Relaxed structures: F-43m ZnS(110) on Cmc21 Si2N2O(110)

4 cells of ZnS(110) on 3 of Si2N2O(110), with [001] along [1-10]; the film is strained by −2.9% and −4.2% in the plane and +2.8% along its normal. The learned potential PET-MAD placed the film on the substrate, for up to three pairs of terminations. DFT then relaxed up to 6 Å on each side of the interface, with the rest of the substrate held and the rest of the film rigid, and the same atoms of each slab alone.

The strained slab of F-43m ZnS(110) alone (40 S and 40 Zn atoms), relaxed in r2SCAN+rVV10:
80
Lattice="0 5.2174 0 -14.5465 0 0 0 0 32" pbc="T T F"
S -11.957 0.255 7.038
S -8.321 0.255 7.038
S -4.684 0.255 7.037
S -1.048 0.255 7.038
Zn -13.776 1.378 7.644
Zn -10.139 1.378 7.644
Zn -6.503 1.378 7.644
Zn -2.866 1.378 7.644
Zn -11.956 4.382 9.066
Zn -8.319 4.382 9.065
Zn -4.683 4.383 9.066
Zn -1.046 4.382 9.065
S -13.774 2.989 9.211
S -10.138 2.989 9.211
S -6.501 2.99 9.211
S -2.865 2.99 9.211
S -11.955 0.347 11.095
S -8.318 0.347 11.095
S -4.681 0.347 11.095
S -1.045 0.347 11.095
Zn -13.773 1.735 11.152
Zn -10.136 1.735 11.152
Zn -6.5 1.735 11.152
Zn -2.863 1.735 11.152
S -13.771 2.984 13.074
S -10.135 2.984 13.074
S -6.498 2.984 13.074
S -2.862 2.984 13.074
Zn -11.954 4.362 13.073
Zn -8.317 4.362 13.073
Zn -4.68 4.362 13.073
Zn -1.044 4.362 13.073
S -11.953 0.375 15.026
S -8.316 0.375 15.026
S -4.68 0.375 15.026
S -1.043 0.375 15.026
Zn -13.772 1.753 15.026
Zn -10.135 1.753 15.026
Zn -6.498 1.753 15.026
Zn -2.862 1.753 15.026
S -13.771 2.984 16.978
S -10.135 2.984 16.978
S -6.498 2.984 16.978
S -2.862 2.984 16.978
Zn -11.954 4.362 16.978
Zn -8.317 4.362 16.978
Zn -4.68 4.362 16.978
Zn -1.044 4.362 16.978
S -11.953 0.375 18.931
S -8.316 0.375 18.931
S -4.68 0.375 18.931
S -1.043 0.375 18.931
Zn -13.772 1.753 18.93
Zn -10.135 1.753 18.93
Zn -6.498 1.753 18.93
Zn -2.862 1.753 18.93
Zn -11.953 4.344 20.846
Zn -8.317 4.344 20.846
Zn -4.68 4.344 20.846
Zn -1.043 4.344 20.846
S -13.771 2.959 20.909
S -10.134 2.959 20.909
S -6.498 2.959 20.909
S -2.861 2.959 20.909
S -11.954 0.382 22.787
S -8.318 0.382 22.787
S -4.681 0.382 22.787
S -1.044 0.382 22.787
Zn -13.772 1.771 22.93
Zn -10.136 1.771 22.93
Zn -6.499 1.771 22.93
Zn -2.862 1.771 22.93
Zn -11.959 3.98 24.343
Zn -8.322 3.98 24.343
Zn -4.686 3.98 24.343
Zn -1.049 3.98 24.343
S -13.777 2.869 24.95
S -10.14 2.869 24.95
S -6.503 2.869 24.95
S -2.867 2.869 24.95
